Relaxed crystal structures

Co5Ga6 (Immm), relaxed in PBEsol:
{"group": "Immm", "cell": {"a": 4.013, "b": 5.563, "c": 12.012}, "sites": [["Co", "2a", 0, 0, 0], ["Co", "4i", 0, 0, 0.3254], ["Co", "4j", 0.5, 0, 0.1617], ["Ga", "4h", 0, 0.2328, 0.5], ["Ga", "8l", 0, 0.2594, 0.1613]]}

Dy3Ga4 (Immm), relaxed in r2SCAN:
{"group": "Immm", "cell": {"a": 4.093, "b": 4.221, "c": 18.144}, "sites": [["Dy", "2a", 0, 0, 0], ["Dy", "4j", 0.5, 0, 0.1853], ["Ga", "4i", 0, 0, 0.4335], ["Ga", "4j", 0.5, 0, 0.3555]]}

Sc3Pd5 (Cmcm), relaxed in r2SCAN:
{"group": "Cmcm", "cell": {"a": 8.786, "b": 6.858, "c": 8.968}, "sites": [["Sc", "4c", 0, 0.0839, 0.25], ["Sc", "8e", 0.2913, 0, 0], ["Pd", "4c", 0, 0.4862, 0.25], ["Pd", "8f", 0, 0.2041, 0.5313], ["Pd", "8g", 0.229, 0.7619, 0.25]]}

Sc3Pd5 (Cmmm), relaxed in r2SCAN:
{"group": "Cmmm", "cell": {"a": 8.482, "b": 7.219, "c": 4.382}, "sites": [["Sc", "2a", 0, 0, 0], ["Sc", "4h", 0.2922, 0, 0.5], ["Pd", "2b", 0.5, 0, 0], ["Pd", "4e", 0.25, 0.25, 0], ["Pd", "4j", 0, 0.2116, 0.5]]}

MgIr3 (P63/mmc), relaxed in r2SCAN:
{"group": "P6_3/mmc", "cell": {"a": 5.502, "c": 4.425}, "sites": [["Mg", "2c", "1/3", "2/3", 0.25], ["Ir", "6h", 0.8326, 0.6652, 0.25]]}

Nb5Sn (Cmmm), relaxed in r2SCAN:
{"group": "Cmmm", "cell": {"a": 4.625, "b": 13.806, "c": 3.48}, "sites": [["Nb", "2a", 0, 0, 0], ["Nb", "4i", 0, 0.3248, 0], ["Nb", "4j", 0, 0.1614, 0.5], ["Sn", "2c", 0.5, 0, 0.5]]}
